Relaxed point defects in CsRbMg2P2 (P4/nmm)

Each is one defect in a periodic cell, named by the atoms that it adds and removes. Nearby atoms may have rearranged, and its site needn't be the most stable one. Unless it was free, the lattice is the bulk crystal's, which may come from another functional.

P in place of one Cs atom (Cs9Mg20P21Rb10, charge +1, atomic moments summing to 0.4 μB), loosely relaxed in r2SCAN+rVV10:
60
Lattice="-4.4906 -8.9812 0 -8.9812 4.4906 0 4.4906 0 -16.2795" pbc="T T T"
Rb 1.113 -3.37 -15.157
Rb -3.353 1.11 -15.159
Rb 1.12 1.116 -15.154
Rb -7.851 -3.361 -15.148
Rb -3.363 -3.365 -15.148
P -5.635 3.348 -13.753
P -5.609 -5.633 -13.746
P -1.141 -5.601 -13.748
P -5.605 -1.1 -13.741
P -1.128 -1.125 -13.713
Mg -1.138 -7.859 -12.398
Mg -5.611 -3.369 -12.394
Mg -7.865 -1.111 -12.383
Mg -3.378 3.357 -12.39
Mg -3.376 -5.616 -12.328
Mg -1.135 -3.381 -12.329
Mg -3.382 -1.118 -12.331
Mg 1.121 -1.131 -12.329
Mg -5.62 1.125 -12.311
Mg -1.126 1.127 -12.324
P -7.866 -3.368 -11.116
P -3.371 -7.857 -10.986
P -3.385 -3.376 -10.975
P 1.117 -3.375 -10.958
P -3.378 1.131 -10.964
Cs -1.154 -1.156 -9.398
Cs -1.007 -5.758 -9.336
Cs -5.779 -5.435 -9.316
Cs -5.742 -1.262 -9.304
Cs -5.497 3.519 -9.337
Cs -3.61 -7.833 -7.201
Cs -3.366 -3.409 -7.068
Cs -7.801 1.103 -7.075
Cs -3.338 1.176 -7.074
P -9.246 -3.358 -6.242
P -10.028 -5.28 -5.401
P -10.05 -1.445 -5.395
P -5.532 -1.104 -5.382
P -1.067 -1.126 -5.374
P -5.548 -5.646 -5.333
Mg -5.559 -3.381 -4.085
Mg -5.601 -7.855 -3.983
Mg -3.388 -5.707 -3.953
Mg -7.739 -5.526 -3.992
Mg -7.738 -1.227 -4.046
Mg -3.313 -1.131 -4.029
Mg -7.856 3.463 -3.989
Mg -1.045 -3.25 -3.945
Mg -5.528 0.983 -3.924
Mg -10.076 -3.367 -3.614
P -7.78 1.137 -2.754
P -3.26 -3.426 -2.71
P -3.352 1.156 -2.651
P -3.368 -7.877 -2.502
P -7.769 -3.353 -2.532
Rb -5.588 -5.595 -1.055
Rb -5.54 -1.18 -1.067
Rb -10.061 -5.687 -1
Rb -1.118 -1.1 -1.043
Rb -10.03 -1.042 -1.005

P in place of one Cs atom (Cs9Mg20P21Rb10, charge -1, atomic moments summing to 0.4 μB), relaxed in r2SCAN+rVV10:
60
Lattice="-4.4906 -8.9812 0 -8.9812 4.4906 0 4.4906 0 -16.2795" pbc="T T T"
Rb -7.861 -3.363 -15.191
Rb -3.358 -3.361 -15.176
Rb 1.103 -3.366 -15.2
Rb -3.354 1.106 -15.201
Rb 1.105 1.112 -15.202
P -5.59 -5.626 -13.745
P -1.138 -5.598 -13.743
P -5.596 -1.101 -13.732
P -1.117 -1.115 -13.695
P -5.628 3.362 -13.747
Mg -1.132 -7.851 -12.38
Mg -5.599 -3.368 -12.385
Mg -7.86 -1.108 -12.381
Mg -3.36 3.368 -12.393
Mg -3.361 -5.613 -12.301
Mg -1.124 -3.376 -12.318
Mg -3.363 -1.108 -12.327
Mg 1.13 -1.12 -12.322
Mg -5.611 1.136 -12.328
Mg -1.108 1.143 -12.311
P -7.855 -3.363 -11.116
P -3.355 -7.853 -10.954
P -3.367 -3.366 -10.976
P 1.127 -3.365 -10.973
P -3.359 1.151 -10.982
Cs -5.663 -1.165 -9.285
Cs -1.129 -1.136 -9.314
Cs -0.922 -5.803 -9.161
Cs -5.778 -5.386 -9.182
Cs -5.49 3.495 -9.231
Cs -3.393 -7.876 -6.998
Cs -3.432 -3.405 -7.007
Cs -7.871 1.045 -7.003
Cs -3.33 1.174 -7.027
P -6.948 -2.442 -6.252
P -5.511 -1.034 -5.387
P -5.61 -5.721 -5.303
P -1.153 -1.173 -5.324
P -10.229 -1.134 -5.308
P -5.678 3.32 -5.344
Mg -7.899 -5.594 -4.073
Mg -5.754 -3.446 -4.054
Mg -7.953 -1.277 -4.058
Mg -10.112 -3.412 -4.042
Mg -1.177 -3.428 -3.97
Mg -1.147 1.066 -3.951
Mg -7.899 3.322 -3.965
Mg -3.428 -5.661 -3.937
Mg -3.342 -1.19 -3.924
Mg -5.679 1.154 -3.937
P -3.398 -7.923 -2.568
P -3.448 -3.398 -2.595
P -7.905 1.038 -2.627
P -3.432 1.066 -2.635
P -7.9 -3.412 -2.539
Rb -5.683 -5.65 -1.148
Rb -10.116 -5.628 -1.131
Rb -10.138 -1.173 -1.14
Rb -5.674 -1.172 -1.142
Rb -1.14 -1.177 -1.105

P in place of one Cs atom (Cs9Mg20P21Rb10, charge -3, atomic moments summing to 0.4 μB), loosely relaxed in r2SCAN+rVV10:
60
Lattice="-4.4906 -8.9812 0 -8.9812 4.4906 0 4.4906 0 -16.2795" pbc="T T T"
Rb -3.355 -3.355 -15.203
Rb 1.141 -3.383 -15.184
Rb -7.899 -3.341 -15.169
Rb -3.34 1.102 -15.217
Rb 1.087 1.114 -15.217
P -5.586 -5.628 -13.733
P -1.162 -5.585 -13.723
P -5.586 -1.1 -13.724
P -1.127 -1.129 -13.661
P -5.64 3.341 -13.702
Mg -1.147 -7.859 -12.368
Mg -5.605 -3.364 -12.375
Mg -7.864 -1.107 -12.369
Mg -3.367 3.359 -12.376
Mg -3.373 -5.615 -12.265
Mg -1.133 -3.383 -12.279
Mg -3.382 -1.109 -12.283
Mg 1.132 -1.137 -12.282
Mg -5.612 1.122 -12.262
Mg -1.114 1.137 -12.289
P -7.863 -3.364 -11.178
P -3.362 -7.863 -10.934
P -3.384 -3.364 -10.94
P 1.117 -3.385 -10.934
P -3.362 1.14 -10.94
Cs -1.127 -1.123 -9.262
Cs -0.931 -5.837 -9.121
Cs -5.795 -5.41 -9.142
Cs -5.812 -1.31 -9.145
Cs -5.395 3.583 -9.129
Cs -3.361 -7.865 -6.901
P -7.79 -3.366 -6.912
Cs -3.409 -3.372 -6.906
Cs -7.859 1.109 -6.943
Cs -3.367 1.134 -6.943
P -5.544 -5.8 -5.265
P -1.127 -1.125 -5.267
P -10.179 -0.957 -5.277
P -5.542 -0.973 -5.28
P -5.689 3.233 -5.284
Mg -9.419 -3.355 -4.886
Mg -6.23 -3.385 -4.809
Mg -7.856 -5.717 -4
Mg -7.862 -1.019 -4.005
Mg -3.394 -1.184 -3.87
Mg -7.838 3.437 -3.864
Mg -3.369 -5.629 -3.841
Mg -1.126 -3.32 -3.845
Mg -5.616 1.128 -3.85
Mg -1.131 1.064 -3.828
P -7.858 -3.366 -2.766
P -7.842 1.13 -2.488
P -3.397 1.114 -2.48
P -3.508 -7.871 -2.408
P -3.254 -3.364 -2.439
Rb -5.653 -5.457 -1.238
Rb -10.075 -5.45 -1.236
Rb -10.076 -1.285 -1.248
Rb -5.648 -1.28 -1.238
Rb -1.129 -1.135 -1.02

P in place of one Rb atom (Cs10Mg20P21Rb9, charge +2), loosely relaxed in r2SCAN+rVV10:
60
Lattice="-4.4906 -8.9812 0 -8.9812 4.4906 0 4.4906 0 -16.2795" pbc="T T T"
Rb -3.214 -3.383 -15.378
Rb 1.096 -3.421 -15.28
Rb -3.434 1.141 -15.274
Rb 1.099 1.165 -15.278
P -6.572 -3.372 -14.527
P -5.65 -5.273 -13.795
P -5.667 -1.461 -13.799
P -1.188 -1.116 -13.774
P -5.695 3.343 -13.773
P -1.197 -5.574 -13.732
Mg -1.171 -7.845 -12.491
Mg -7.977 -5.495 -12.445
Mg -1.14 -3.369 -12.379
Mg -7.98 -1.218 -12.396
Mg -3.364 -1.209 -12.364
Mg 1.068 -1.114 -12.428
Mg -3.342 -5.516 -12.33
Mg -1.199 1.005 -12.332
Mg -5.695 1.261 -12.315
Mg -5.627 -3.365 -11.982
P -3.468 -7.806 -11.124
P 1.101 -3.405 -11.066
P -3.445 1.118 -11.15
P -7.937 -3.377 -10.918
P -3.362 -3.343 -10.881
Cs -5.688 -5.704 -9.258
Cs -1.155 -5.63 -9.294
Cs -1.109 -1.131 -9.293
Cs -5.659 -1.036 -9.255
Cs -5.694 3.421 -9.324
Cs -3.372 -7.852 -6.923
Cs -7.844 -3.356 -6.931
Cs -3.397 -3.357 -6.947
Cs -7.872 1.112 -6.919
Cs -3.406 1.104 -6.925
P -5.628 -5.606 -5.328
P -10.089 -1.11 -5.323
P -5.614 -1.115 -5.268
P -1.139 -1.139 -5.335
P -5.599 3.352 -5.324
Mg -3.367 -5.588 -3.983
Mg -10.066 -3.37 -4.006
Mg -1.142 1.117 -4.002
Mg -7.871 3.346 -3.98
Mg -7.85 -5.612 -3.899
Mg -5.625 -3.376 -3.926
Mg -1.126 -3.367 -3.917
Mg -7.865 -1.119 -3.904
Mg -3.351 -1.13 -3.908
Mg -5.609 1.133 -3.921
P -3.362 -7.86 -2.743
P -7.855 -3.372 -2.577
P -3.368 -3.378 -2.566
P -7.864 1.133 -2.559
P -3.353 1.128 -2.564
Rb -10.208 -5.474 -1.098
Rb -10.231 -1.266 -1.094
Rb -5.598 -1.11 -1.124
Rb -5.444 -5.79 -1.02
Rb -0.974 -0.965 -1.027

P in place of one Rb atom (Cs10Mg20P21Rb9, charge -2), loosely relaxed in r2SCAN+rVV10:
60
Lattice="-4.4906 -8.9812 0 -8.9812 4.4906 0 4.4906 0 -16.2795" pbc="T T T"
Rb 1.144 -3.502 -15.179
Rb -3.479 -3.367 -15.196
Rb 1.063 1.118 -15.213
Rb -3.31 1.16 -15.23
P -6.867 -2.373 -14.711
P -1.351 -5.61 -13.659
P -1.127 -1.193 -13.717
P -5.422 -0.947 -13.743
P -5.69 3.343 -13.736
P -5.616 -5.811 -13.636
Mg -5.789 -3.437 -12.585
Mg -7.96 -1.314 -12.608
Mg -3.414 3.382 -12.473
Mg -1.161 -7.891 -12.437
Mg 1.082 -1.181 -12.353
Mg -3.467 -5.665 -12.278
Mg -1.194 -3.437 -12.345
Mg -3.344 -1.2 -12.324
Mg -1.146 1.026 -12.303
Mg -5.682 1.151 -12.345
P -7.913 -3.407 -10.987
P -3.463 -3.397 -10.964
P 1.067 -3.448 -11.026
P -3.433 1.061 -10.995
P -3.399 -7.95 -10.907
Cs -1.127 -5.658 -9.411
Cs -5.7 -5.618 -9.413
Cs -5.706 -1.179 -9.437
Cs -5.61 3.35 -9.383
Cs -1.15 -1.194 -9.341
Cs -3.374 -7.847 -6.975
Cs -7.841 -3.358 -6.957
Cs -3.408 -3.37 -6.991
Cs -7.825 1.1 -6.982
Cs -3.39 1.099 -6.983
P -1.134 -1.135 -5.353
P -5.635 -5.589 -5.345
P -10.078 -1.096 -5.339
P -5.606 -1.109 -5.272
P -5.57 3.355 -5.344
Mg -5.619 -7.844 -3.989
Mg -3.372 -5.595 -3.992
Mg -10.08 -3.37 -3.987
Mg -7.837 3.372 -3.999
Mg -7.842 -5.608 -3.86
Mg -5.616 -3.381 -3.9
Mg -1.113 -3.351 -3.937
Mg -7.848 -1.101 -3.92
Mg -3.354 -1.118 -3.923
Mg -5.584 1.161 -3.882
P -3.364 -7.853 -2.769
P -7.856 -3.355 -2.566
P -3.355 -3.361 -2.578
P -7.841 1.167 -2.576
P -3.332 1.122 -2.546
Rb -10.093 -1.102 -1.169
Rb -5.601 -1.147 -1.046
Rb -0.999 -1.001 -0.991
Rb -5.227 -5.913 -0.785
Rb -10.392 -5.182 -0.783

P in place of one Rb atom (Cs10Mg20P21Rb9, charge -4), loosely relaxed in r2SCAN+rVV10:
60
Lattice="-4.4906 -8.9812 0 -8.9812 4.4906 0 4.4906 0 -16.2795" pbc="T T T"
Rb 1.1 -3.36 -15.171
Rb -3.357 -3.33 -15.177
Rb -3.337 1.116 -15.172
Rb 1.11 1.095 -15.171
P -7.859 -3.361 -14.925
P -5.434 -5.823 -13.664
P -1.306 -5.398 -13.668
P -1.122 -1.121 -13.654
P -5.403 -0.935 -13.66
P -5.823 3.189 -13.663
Mg -7.872 -5.318 -12.98
Mg -5.897 -3.371 -12.978
Mg -7.855 -1.393 -12.954
Mg -0.871 -7.843 -12.931
Mg -3.37 -5.606 -12.204
Mg -1.115 -3.341 -12.206
Mg -3.343 -1.127 -12.207
Mg 1.1 -1.12 -12.21
Mg -5.607 1.128 -12.203
Mg -1.128 1.099 -12.204
P -7.862 -3.364 -11.17
P -3.396 -7.868 -10.843
P -3.322 -3.354 -10.828
P 1.116 -3.334 -10.838
P -3.355 1.08 -10.827
Cs -0.998 -5.751 -9.501
Cs -5.742 -5.468 -9.516
Cs -5.76 -1.251 -9.521
Cs -5.464 3.498 -9.507
Cs -1.109 -1.125 -9.28
Cs -3.369 -7.817 -7.003
Cs -3.381 -3.391 -7.024
Cs -7.795 1.109 -7.026
Cs -3.419 1.093 -7.022
Cs -7.837 -3.347 -6.948
P -5.655 -5.582 -5.329
P -1.149 -1.165 -5.326
P -10.067 -1.082 -5.328
P -5.566 3.347 -5.328
P -5.612 -1.126 -5.229
Mg -3.37 -5.595 -3.992
Mg -10.087 -3.36 -3.986
Mg -1.141 1.117 -3.996
Mg -7.851 3.354 -3.997
Mg -5.626 -3.391 -3.867
Mg -7.877 -1.099 -3.868
Mg -3.342 -1.145 -3.876
Mg -5.59 1.147 -3.872
Mg -7.856 -5.616 -3.84
Mg -1.117 -3.367 -3.846
P -3.369 -7.856 -2.856
P -7.881 -3.356 -2.534
P -3.374 -3.397 -2.534
P -3.339 1.108 -2.535
P -7.843 1.152 -2.535
Rb -5.606 -1.12 -1.036
Rb -5.311 -5.953 -0.781
Rb -10.414 -5.266 -0.774
Rb -10.441 -1.421 -0.774
Rb -0.782 -0.819 -0.78

P in place of one Rb atom (Cs10Mg20P21Rb9, charge +1, atomic moments summing to 0.4 μB), loosely relaxed in r2SCAN+rVV10:
60
Lattice="-4.4906 -8.9812 0 -8.9812 4.4906 0 4.4906 0 -16.2795" pbc="T T T"
Rb -3.204 -3.385 -15.389
Rb 1.094 -3.418 -15.298
Rb -3.438 1.137 -15.295
Rb 1.103 1.165 -15.295
P -6.531 -3.374 -14.564
P -5.648 -5.294 -13.773
P -5.667 -1.443 -13.779
P -1.183 -1.114 -13.773
P -5.693 3.34 -13.77
P -1.189 -5.574 -13.73
Mg -1.168 -7.845 -12.486
Mg -7.97 -5.501 -12.441
Mg -1.135 -3.369 -12.375
Mg -7.972 -1.212 -12.392
Mg -3.365 -1.208 -12.366
Mg 1.067 -1.112 -12.423
Mg -3.34 -5.52 -12.333
Mg -1.2 1.016 -12.335
Mg -5.699 1.253 -12.311
Mg -5.636 -3.366 -11.989
P -3.469 -7.804 -11.116
P 1.098 -3.396 -11.052
P -3.445 1.111 -11.146
P -7.944 -3.377 -10.918
P -3.363 -3.344 -10.886
Cs -1.154 -5.631 -9.276
Cs -1.111 -1.132 -9.27
Cs -5.69 3.418 -9.301
Cs -5.687 -5.698 -9.234
Cs -5.657 -1.04 -9.23
Cs -3.37 -7.853 -6.897
Cs -7.849 -3.356 -6.914
Cs -3.396 -3.36 -6.925
Cs -7.871 1.114 -6.903
Cs -3.403 1.107 -6.905
P -5.63 -5.605 -5.344
P -10.09 -1.103 -5.334
P -5.613 -1.116 -5.283
P -1.142 -1.142 -5.34
P -5.6 3.349 -5.343
Mg -5.623 -7.861 -3.989
Mg -3.368 -5.603 -3.989
Mg -10.093 -3.371 -4.002
Mg -7.864 3.357 -3.986
Mg -7.854 -5.613 -3.921
Mg -5.618 -3.38 -3.922
Mg -1.126 -3.368 -3.905
Mg -7.866 -1.115 -3.922
Mg -3.357 -1.13 -3.918
Mg -5.61 1.136 -3.915
P -3.367 -7.861 -2.725
P -7.862 -3.373 -2.586
P -3.367 -3.378 -2.559
P -7.864 1.131 -2.552
P -3.358 1.131 -2.563
Rb -5.446 -5.79 -1.051
Rb -10.227 -5.465 -1.114
Rb -10.236 -1.269 -1.115
Rb -5.599 -1.111 -1.15
Rb -0.98 -0.965 -1.055

P in place of one Rb atom (Cs10Mg20P21Rb9, charge -1, atomic moments summing to 0.4 μB), loosely relaxed in r2SCAN+rVV10:
60
Lattice="-4.4906 -8.9812 0 -8.9812 4.4906 0 4.4906 0 -16.2795" pbc="T T T"
Rb -3.332 1.173 -15.258
Rb 1.108 -3.454 -15.223
Rb -3.441 -3.404 -15.231
Rb 1.092 1.109 -15.235
P -6.945 -2.442 -14.605
P -5.492 -1.017 -13.778
P -5.609 -5.723 -13.684
P -1.258 -5.616 -13.691
P -1.152 -1.171 -13.732
P -5.682 3.319 -13.736
Mg -3.409 3.391 -12.467
Mg -1.134 -7.9 -12.44
Mg -5.752 -3.444 -12.426
Mg -1.177 -3.42 -12.363
Mg -7.959 -1.271 -12.438
Mg 1.08 -1.167 -12.366
Mg -3.431 -5.658 -12.317
Mg -3.339 -1.184 -12.317
Mg -1.147 1.063 -12.341
Mg -5.678 1.156 -12.324
P -3.398 -7.925 -10.966
P -3.445 -3.39 -10.986
P 1.074 -3.444 -11.021
P -3.428 1.07 -11.031
P -7.907 -3.409 -10.929
Cs -1.159 -5.651 -9.369
Cs -5.676 -5.647 -9.375
Cs -5.668 -1.158 -9.372
Cs -5.624 3.358 -9.359
Cs -1.135 -1.175 -9.338
Cs -3.37 -7.854 -6.95
Cs -3.399 -3.367 -6.969
Cs -7.836 1.099 -6.961
Cs -3.391 1.105 -6.961
Cs -7.844 -3.36 -6.945
P -1.139 -1.138 -5.35
P -5.63 -5.592 -5.341
P -10.079 -1.097 -5.34
P -5.606 -1.113 -5.275
P -5.58 3.355 -5.343
Mg -5.617 -7.85 -3.992
Mg -3.365 -5.599 -3.993
Mg -10.084 -3.367 -3.993
Mg -7.847 3.368 -4
Mg -7.846 -5.608 -3.888
Mg -5.614 -3.378 -3.908
Mg -1.116 -3.357 -3.926
Mg -7.853 -1.107 -3.921
Mg -3.355 -1.12 -3.918
Mg -5.592 1.152 -3.898
P -3.363 -7.856 -2.752
P -7.856 -3.365 -2.565
P -3.359 -3.366 -2.571
P -3.342 1.13 -2.552
P -7.849 1.153 -2.571
Rb -10.135 -1.149 -1.153
Rb -5.61 -1.131 -1.075
Rb -0.984 -0.986 -1.005
Rb -5.351 -5.842 -0.917
Rb -10.314 -5.328 -0.926

P in place of one Rb atom (Cs10Mg20P21Rb9, charge -3, atomic moments summing to 0.5 μB), loosely relaxed in r2SCAN+rVV10:
60
Lattice="-4.4906 -8.9812 0 -8.9812 4.4906 0 4.4906 0 -16.2795" pbc="T T T"
P -7.853 -3.372 -15.199
Rb -3.375 -3.371 -15.172
Rb 1.129 1.126 -15.175
Rb 1.125 -3.394 -15.13
Rb -3.368 1.153 -15.132
P -5.464 -5.701 -13.639
P -1.277 -5.528 -13.642
P -1.124 -1.121 -13.648
P -5.434 -1.046 -13.647
P -5.795 3.295 -13.65
Mg -7.869 -4.978 -13.191
Mg -7.852 -1.76 -13.197
Mg -1.217 -7.858 -12.382
Mg -5.525 -3.369 -12.387
Mg -3.37 -5.613 -12.207
Mg -1.065 -3.39 -12.233
Mg -3.315 -1.13 -12.213
Mg 1.068 -1.114 -12.212
Mg -5.614 1.126 -12.21
Mg -1.183 1.145 -12.227
P -7.861 -3.367 -11.124
P -3.373 -7.84 -10.851
P -3.366 -3.385 -10.853
P 1.116 -3.233 -10.801
P -3.365 0.988 -10.798
Cs -5.779 -1.151 -9.456
Cs -5.783 -5.578 -9.437
Cs -0.963 -5.645 -9.435
Cs -5.448 3.403 -9.438
Cs -1.116 -1.123 -9.247
Cs -3.352 -7.827 -7
Cs -3.399 -3.375 -7.021
Cs -7.804 1.14 -6.985
Cs -3.411 1.066 -6.988
Cs -7.836 -3.346 -6.95
P -5.654 -5.575 -5.35
P -10.062 -1.079 -5.354
P -1.153 -1.163 -5.341
P -5.565 3.345 -5.345
P -5.613 -1.124 -5.249
Mg -3.366 -5.59 -4.023
Mg -10.085 -3.359 -4.016
Mg -1.138 1.123 -4.027
Mg -7.853 3.358 -4.021
Mg -7.854 -5.612 -3.875
Mg -5.622 -3.381 -3.886
Mg -1.117 -3.366 -3.88
Mg -7.871 -1.099 -3.889
Mg -3.348 -1.139 -3.891
Mg -5.594 1.143 -3.887
P -3.367 -7.85 -2.887
P -7.875 -3.358 -2.553
P -3.342 1.118 -2.552
P -3.367 -3.387 -2.545
P -7.849 1.148 -2.545
Rb -5.609 -1.12 -1.032
Rb -5.375 -5.856 -0.907
Rb -10.337 -5.367 -0.912
Rb -10.353 -1.344 -0.914
Rb -0.866 -0.89 -0.918

P in place of one Mg atom (Cs10Mg19P21Rb10, charge +1), relaxed in r2SCAN+rVV10:
60
Lattice="-4.4906 -8.9812 0 -8.9812 4.4906 0 4.4906 0 -16.2795" pbc="T T T"
Rb -7.839 -3.368 -15.215
Rb -3.39 -3.361 -15.209
Rb 1.13 -3.359 -15.244
Rb -3.368 1.125 -15.22
Rb 1.114 1.127 -15.242
P -5.608 -5.559 -13.655
P -1.121 -5.607 -13.725
P -5.619 -1.167 -13.658
P -1.124 -1.106 -13.71
P -5.613 3.358 -13.711
Mg -1.131 -7.862 -12.405
Mg -3.343 -5.638 -12.353
P -5.626 -3.365 -12.369
Mg -1.117 -3.353 -12.391
Mg -7.881 -1.078 -12.36
Mg -3.352 -1.087 -12.354
Mg -3.385 3.332 -12.364
Mg 1.123 -1.118 -12.347
Mg -5.626 1.147 -12.307
Mg -1.107 1.105 -12.309
P -7.745 -3.364 -11.086
P -3.458 -3.364 -11.058
P -3.342 -7.853 -10.985
P 1.103 -3.361 -10.982
P -3.366 1.127 -10.988
Cs -5.607 -5.608 -9.321
Cs -1.117 -5.61 -9.333
Cs -5.611 -1.118 -9.321
Cs -1.144 -1.134 -9.313
Cs -5.585 3.391 -9.317
Cs -3.368 -7.861 -6.93
Cs -7.845 -3.364 -6.918
Cs -3.373 -3.371 -6.92
Cs -7.854 1.126 -6.929
Cs -3.366 1.122 -6.922
P -5.613 -5.613 -5.3
P -10.101 -1.123 -5.309
P -5.61 -1.124 -5.3
P -1.12 -1.123 -5.302
P -5.611 3.37 -5.303
Mg -5.611 -7.859 -3.932
Mg -7.858 -5.613 -3.931
Mg -3.365 -5.614 -3.935
Mg -10.103 -3.367 -3.934
Mg -5.612 -3.369 -3.928
Mg -1.119 -3.368 -3.934
Mg -7.857 -1.121 -3.934
Mg -3.365 -1.122 -3.932
Mg -5.613 1.123 -3.933
Mg -7.856 3.368 -3.934
P -3.364 -7.857 -2.558
P -7.86 -3.366 -2.557
P -3.363 -3.369 -2.56
P -7.857 1.123 -2.555
P -3.368 1.124 -2.559
Rb -10.105 -5.607 -1.101
Rb -5.612 -5.612 -1.103
Rb -10.103 -1.125 -1.102
Rb -5.619 -1.124 -1.105
Rb -1.114 -1.117 -1.105

P in place of one Mg atom (Cs10Mg19P21Rb10, charge +2, atomic moments summing to 0.4 μB), relaxed in r2SCAN+rVV10:
60
Lattice="-4.4906 -8.9812 0 -8.9812 4.4906 0 4.4906 0 -16.2795" pbc="T T T"
Rb -7.876 -3.372 -15.266
Rb -3.347 -3.356 -15.265
Rb 1.13 -3.364 -15.273
Rb -3.371 1.126 -15.253
Rb 1.114 1.128 -15.275
P -1.122 -5.609 -13.728
P -1.125 -1.065 -13.711
P -5.61 3.32 -13.711
P -5.605 -5.393 -13.592
P -5.619 -1.333 -13.589
Mg -1.129 -7.879 -12.444
Mg -3.312 -5.652 -12.353
P -5.614 -3.364 -12.36
Mg -1.117 -3.339 -12.442
Mg -7.912 -1.074 -12.353
Mg -3.328 -1.061 -12.356
Mg -3.406 3.314 -12.358
Mg 1.123 -1.118 -12.35
Mg -5.64 1.134 -12.264
Mg -1.095 1.12 -12.264
P -7.627 -3.368 -11.129
P -3.594 -3.359 -11.125
P -3.315 -7.851 -10.995
P 1.071 -3.366 -10.994
P -3.367 1.127 -10.986
Cs -5.605 -5.634 -9.262
Cs -1.12 -5.61 -9.283
Cs -5.621 -1.092 -9.261
Cs -1.142 -1.137 -9.269
Cs -5.589 3.392 -9.27
Cs -3.368 -7.863 -6.907
Cs -7.839 -3.366 -6.899
Cs -3.38 -3.368 -6.897
Cs -7.854 1.127 -6.91
Cs -3.366 1.122 -6.906
P -5.612 -5.612 -5.301
P -10.1 -1.12 -5.315
P -5.609 -1.123 -5.297
P -1.121 -1.124 -5.302
P -5.611 3.367 -5.304
Mg -5.61 -7.858 -3.931
Mg -7.857 -5.613 -3.933
Mg -3.365 -5.613 -3.938
Mg -10.102 -3.366 -3.943
Mg -5.611 -3.368 -3.925
Mg -1.12 -3.368 -3.932
Mg -7.857 -1.12 -3.936
Mg -3.364 -1.122 -3.929
Mg -5.612 1.123 -3.929
Mg -7.857 3.369 -3.933
P -3.362 -7.856 -2.563
P -7.861 -3.365 -2.563
P -3.362 -3.372 -2.558
P -7.858 1.123 -2.551
P -3.367 1.126 -2.557
Rb -10.101 -5.595 -1.131
Rb -5.612 -5.613 -1.138
Rb -10.105 -1.138 -1.129
Rb -5.613 -1.124 -1.138
Rb -1.118 -1.117 -1.136

Cs in place of one P atom (Cs11Mg20P19Rb10, charge +2), relaxed in r2SCAN+rVV10:
60
Lattice="-4.4906 -8.9812 0 -8.9812 4.4906 0 4.4906 0 -16.2795" pbc="T T T"
Rb -7.814 -3.385 -15.113
Rb 1.198 1.131 -15.091
Rb 1.027 -3.282 -15.008
Rb -3.403 1.03 -14.989
Rb -3.195 -3.371 -14.622
P -5.572 -5.618 -13.686
P -5.587 -1.134 -13.668
P -5.589 3.356 -13.702
P -1.073 -5.626 -13.646
P -1.088 -1.104 -13.628
Mg -1.081 -7.875 -12.301
Mg -3.333 -5.658 -12.258
Mg -5.613 -3.38 -12.279
Mg -7.822 -1.137 -12.293
Mg 1.164 -1.109 -12.283
Mg -5.597 1.128 -12.297
Mg -1.087 1.132 -12.291
Mg -3.344 3.366 -12.319
Mg -1.052 -3.376 -12.207
Mg -3.349 -1.095 -12.234
P -3.342 -3.377 -10.957
P -3.333 -7.871 -10.931
P -7.833 -3.382 -10.944
P 1.17 -3.368 -10.929
P -3.345 1.14 -10.948
Cs -5.595 -5.6 -9.337
Cs -1.099 -5.639 -9.311
Cs -5.601 -1.113 -9.323
Cs -1.118 -1.13 -9.336
Cs -5.577 3.369 -9.316
Cs -3.457 -7.89 -7.155
Cs -7.807 -3.388 -7.119
Cs -3.359 -3.341 -7.088
Cs -3.321 1.1 -7.107
Cs -7.871 1.156 -7.11
P -10.136 -1.108 -5.463
P -5.564 -5.639 -5.414
P -5.585 -1.087 -5.447
P -5.625 3.329 -5.414
P -1.106 -1.113 -5.322
Mg -10.286 -3.372 -4.394
Mg -7.824 -5.651 -4.179
Mg -7.852 -1.118 -4.223
Mg -5.658 -3.353 -4.117
Mg -5.571 -7.85 -4.017
Mg -3.366 -5.58 -4.03
Mg -1.166 -3.37 -4.046
Mg -3.376 -1.084 -4.049
Mg -5.617 1.1 -4.046
Mg -7.854 3.316 -3.997
P -3.468 -3.31 -2.689
P -7.926 0.962 -2.67
P -3.226 -7.867 -2.627
P -3.373 1.224 -2.63
Cs -8.915 -3.353 -1.333
Rb -5.482 -5.727 -1.102
Rb -5.479 -1.078 -1.125
Rb -1.136 -1.054 -1.143
Rb -10.455 -0.454 -0.864
Rb -5.974 2.727 -0.882
